Relaxed structures from a DFT study of one Sb atom on free-standing monolayer 1H-MoSe2 with two neighbouring empty Se columns

They can include metastable forms and reference structures, such as a clean host or a free molecule. Learned potentials proposed many of the starting structures, and made any amorphous part.

A slab (Mo27SbSe50, net moment 1 μB), relaxed in r2SCAN+rVV10:
78
Lattice="14.8664 8.5831 0 -14.8664 8.5831 0 0 0 17" pbc="T T F"
Se 0.7 0.582 6.664
Se -2.421 4.243 6.742
Se -5.784 4.319 6.718
Se -7.494 7.213 6.75
Se -4.117 7.172 6.732
Se 4.111 10.034 6.742
Se 7.433 10.027 6.722
Se 10.808 10.018 6.73
Se 5.718 12.941 6.738
Se 0.899 4.099 6.835
Se 4.108 4.226 6.819
Se 7.464 4.318 6.78
Se -0.787 7.098 6.766
Se 2.498 7.096 6.786
Se 5.804 7.147 6.764
Se 9.189 7.19 6.769
Se -10.982 7.336 6.816
Se -5.765 10.05 6.755
Se -2.433 10.037 6.752
Se 0.844 10.013 6.76
Se -9.155 10.06 6.822
Se -4.051 12.925 6.772
Se -0.741 12.976 6.79
Se 2.39 13.006 6.766
Se -2.202 15.826 6.802
Mo -2.486 2.379 8.433
Mo -4.103 5.245 8.367
Mo -0.798 5.163 8.419
Mo 5.799 5.249 8.44
Mo -7.452 5.281 8.372
Mo -5.783 8.126 8.392
Mo -2.453 8.105 8.394
Mo 0.852 8.095 8.418
Mo 4.146 8.119 8.412
Mo 7.477 8.131 8.395
Mo -9.155 8.151 8.438
Mo 10.868 8.167 8.421
Mo -7.411 10.988 8.432
Mo -4.086 10.993 8.41
Mo -0.785 10.994 8.418
Mo 2.467 11.014 8.406
Mo 5.772 11.002 8.376
Mo 9.101 10.981 8.361
Mo -5.721 13.858 8.419
Mo -2.39 13.89 8.44
Mo 4.045 13.913 8.401
Mo 1.044 2.21 8.511
Mo 2.49 5.192 8.471
Mo -12.681 8.029 8.531
Mo 0.809 14.021 8.466
Mo -0.393 16.381 8.467
Mo 4.124 2.391 8.551
Se -5.781 4.31 10.014
Se -4.12 7.149 10.034
Se -0.811 7.117 10.048
Se -7.452 7.17 10.043
Se 9.167 7.201 10.049
Se 4.136 10.055 10.05
Se 7.444 10.053 10.029
Se 5.749 12.921 10.019
Se 0.825 4.208 10.124
Se -2.476 4.257 10.071
Se 7.482 4.321 10.08
Se -10.849 7.166 10.108
Se 2.501 7.154 10.082
Se 5.822 7.187 10.064
Se -9.041 10.024 10.13
Se -5.742 10.024 10.063
Se -2.441 10.017 10.061
Se 0.85 10.019 10.066
Se 10.749 10.055 10.071
Se -4.069 12.906 10.073
Se -0.751 12.941 10.103
Se 2.428 12.969 10.083
Se -2.282 15.798 10.118
Se 4.169 4.297 10.154
Se -12.331 9.871 10.218
Sb -0.734 1.28 10.336

A slab (Mo27SbSe50, net moment 1 μB), relaxed in r2SCAN+rVV10:
78
Lattice="14.8664 8.5831 0 -14.8664 8.5831 0 0 0 17" pbc="T T F"
Se 0.744 4.126 5.849
Se -5.79 4.351 5.816
Se -2.459 4.393 5.766
Se 4.117 4.351 5.751
Se 7.459 4.352 5.821
Se 2.473 7.124 5.837
Se -10.958 7.24 5.793
Se -7.519 7.225 5.84
Se -4.152 7.223 5.809
Se -0.824 7.192 5.816
Se 5.826 7.213 5.811
Se 9.208 7.239 5.831
Se -9.112 10.047 5.753
Se 0.845 10.029 5.82
Se 4.14 10.039 5.81
Se -5.771 10.078 5.808
Se -2.453 10.07 5.814
Se 7.486 10.075 5.81
Se 10.927 10.108 5.833
Se 2.44 12.938 5.802
Se 5.743 12.927 5.821
Se -4.045 12.954 5.826
Se -0.734 12.954 5.801
Se -2.213 15.841 5.807
Se 0.857 0.612 5.851
Mo 4.277 2.531 7.447
Mo 0.051 2.406 7.517
Mo -2.286 2.631 7.481
Mo 2.486 5.178 7.472
Mo -7.466 5.291 7.466
Mo -4.156 5.326 7.47
Mo -0.843 5.3 7.489
Mo 5.776 5.305 7.457
Mo 9.152 5.312 7.462
Mo -12.721 7.685 7.487
Mo 0.826 8.125 7.474
Mo 4.148 8.131 7.467
Mo -9.231 8.205 7.464
Mo -5.806 8.178 7.465
Mo -2.481 8.16 7.473
Mo 7.501 8.17 7.462
Mo 10.924 8.192 7.463
Mo -7.447 10.991 7.455
Mo -4.1 11.03 7.468
Mo -0.789 11.01 7.476
Mo 2.488 10.993 7.473
Mo 5.792 11.002 7.467
Mo 9.146 11.03 7.466
Mo -2.342 13.907 7.48
Mo 0.856 13.926 7.481
Mo 4.058 13.888 7.475
Mo -0.396 16.317 7.485
Se 0.754 4.17 9.14
Se -5.794 4.349 9.119
Se 7.455 4.349 9.095
Se 2.481 7.126 9.106
Se -7.517 7.228 9.089
Se -4.16 7.226 9.129
Se -0.828 7.207 9.14
Se 5.829 7.205 9.114
Se 9.202 7.239 9.093
Se 0.848 10.028 9.129
Se 4.146 10.036 9.128
Se -5.782 10.08 9.118
Se -2.46 10.07 9.13
Se 7.486 10.07 9.118
Se 10.918 10.101 9.109
Se 2.448 12.932 9.15
Se 5.75 12.922 9.115
Se -4.058 12.951 9.114
Se -2.252 15.844 9.141
Se 0.923 0.588 9.2
Se 4.123 4.337 9.166
Se -2.473 4.397 9.189
Se -10.928 7.228 9.155
Se -9.122 10.058 9.156
Se -0.74 12.946 9.158
Sb 0.563 16.213 11.249

A slab (Mo27SbSe50, net moment 1 μB), relaxed in r2SCAN+rVV10:
78
Lattice="14.8664 8.5831 0 -14.8664 8.5831 0 0 0 17" pbc="T T F"
Se 4.083 4.239 6.605
Se -5.778 4.292 6.639
Se 7.444 4.304 6.596
Se -4.133 7.141 6.624
Se -0.83 7.119 6.639
Se 2.468 7.126 6.617
Se -7.495 7.158 6.627
Se 5.798 7.16 6.612
Se 9.194 7.203 6.637
Se -9.153 9.993 6.607
Se -5.787 10.016 6.601
Se -2.452 10.033 6.606
Se 0.837 10.02 6.616
Se 4.117 10.041 6.625
Se 7.463 10.027 6.626
Se -4.072 12.917 6.601
Se 5.734 12.902 6.645
Se -0.726 12.995 6.621
Se 2.394 12.989 6.649
Se -2.434 4.211 6.666
Se 0.755 4.162 6.666
Se -10.94 7.185 6.68
Se -12.685 9.819 6.673
Se 10.892 10.03 6.666
Se -2.195 15.885 6.66
Mo 5.769 5.229 8.247
Mo -7.458 10.969 8.244
Mo -4.114 10.991 8.248
Mo -5.741 13.846 8.25
Mo -4.116 5.233 8.292
Mo -0.829 5.207 8.319
Mo 2.45 5.203 8.27
Mo -7.456 5.253 8.286
Mo -9.169 8.113 8.284
Mo -5.806 8.107 8.265
Mo -2.479 8.117 8.273
Mo 0.826 8.102 8.274
Mo 4.127 8.107 8.265
Mo 7.475 8.112 8.269
Mo 10.884 8.138 8.306
Mo -10.827 10.907 8.256
Mo -0.796 11.004 8.261
Mo 2.452 11.005 8.282
Mo 5.782 10.977 8.282
Mo 9.127 10.965 8.286
Mo -2.4 13.885 8.255
Mo 4.057 13.863 8.31
Mo 0.813 14.07 8.307
Mo 0.648 2.287 8.353
Mo -2.329 2.352 8.359
Mo -12.667 7.964 8.362
Mo -0.493 16.465 8.365
Se 4.106 4.247 9.898
Se -5.786 4.291 9.936
Se 7.443 4.3 9.893
Se 2.48 7.13 9.92
Se 5.795 7.142 9.905
Se -7.479 7.171 9.928
Se -4.141 7.165 9.927
Se -0.83 7.16 9.938
Se 9.159 7.165 9.914
Se -9.134 10.028 9.903
Se -5.79 10.034 9.898
Se -2.465 10.049 9.912
Se 0.823 10.021 9.926
Se 4.116 10.024 9.926
Se 7.454 10.011 9.931
Se -4.086 12.903 9.899
Se 5.751 12.887 9.94
Se -0.76 12.961 9.922
Se 0.812 4.234 9.965
Se -2.469 4.256 9.981
Se -10.882 7.175 9.974
Se -12.499 9.924 9.966
Se 10.821 10.023 9.963
Se 2.387 12.964 9.954
Se -2.273 15.726 9.987
Sb -0.73 1.137 10.404

A slab (Mo27SbSe50, net moment 1 μB), relaxed in r2SCAN+rVV10:
78
Lattice="14.8664 8.5831 0 -14.8664 8.5831 0 0 0 17" pbc="T T F"
Se 2.627 12.842 6.728
Se -5.733 4.319 6.846
Se 7.364 4.279 6.844
Se -2.415 4.359 6.792
Se 0.812 4.414 6.757
Se -10.912 7.154 6.842
Se -7.507 7.17 6.847
Se -4.143 7.2 6.849
Se -0.825 7.244 6.85
Se 2.499 7.219 6.841
Se 5.809 7.155 6.844
Se -9.196 10.01 6.848
Se -5.853 9.996 6.845
Se 4.201 10.016 6.839
Se 7.518 10.031 6.85
Se -2.463 10.093 6.85
Se 0.851 10.084 6.844
Se -4.272 12.794 6.772
Se 5.841 12.887 6.842
Se -2.516 15.615 6.803
Se 2.265 1.34 6.9
Se 4.067 4.282 6.854
Se 9.12 7.159 6.855
Se 10.912 10.067 6.874
Se -0.735 13.069 6.904
Sb -0.621 0.588 8.501
Mo 4.017 2.363 8.501
Mo -2.28 2.606 8.501
Mo 0.727 2.715 8.5
Mo 5.735 5.243 8.5
Mo -7.404 5.262 8.5
Mo -4.085 5.285 8.5
Mo -0.809 5.317 8.5
Mo 2.445 5.316 8.5
Mo -12.626 7.843 8.5
Mo -9.202 8.107 8.5
Mo -5.838 8.108 8.5
Mo 4.174 8.127 8.5
Mo 7.473 8.113 8.501
Mo 10.779 8.138 8.501
Mo -2.49 8.182 8.5
Mo 0.847 8.181 8.5
Mo -7.515 10.951 8.5
Mo -4.192 10.96 8.5
Mo -0.786 11.04 8.5
Mo 2.551 10.969 8.5
Mo 5.845 10.979 8.5
Mo 9.178 11.006 8.501
Mo -2.746 13.69 8.501
Mo 1.228 13.739 8.5
Mo -5.827 13.794 8.5
Mo 4.165 13.828 8.5
Mo -0.661 15.251 8.501
Se 2.265 1.341 10.101
Se 4.067 4.282 10.147
Se 9.12 7.159 10.146
Se 10.912 10.068 10.127
Se -0.734 13.069 10.096
Se -5.733 4.319 10.154
Se 7.364 4.279 10.157
Se -2.415 4.36 10.209
Se 0.812 4.414 10.243
Se -10.912 7.154 10.158
Se -7.507 7.17 10.153
Se -4.143 7.201 10.151
Se -0.825 7.244 10.15
Se 2.499 7.219 10.159
Se 5.809 7.155 10.157
Se -9.195 10.01 10.153
Se -5.853 9.996 10.155
Se 4.201 10.017 10.162
Se 7.517 10.032 10.151
Se -2.463 10.093 10.15
Se 0.851 10.084 10.157
Se -4.272 12.794 10.229
Se 5.841 12.887 10.159
Se -2.517 15.614 10.198
Se 2.627 12.841 10.272
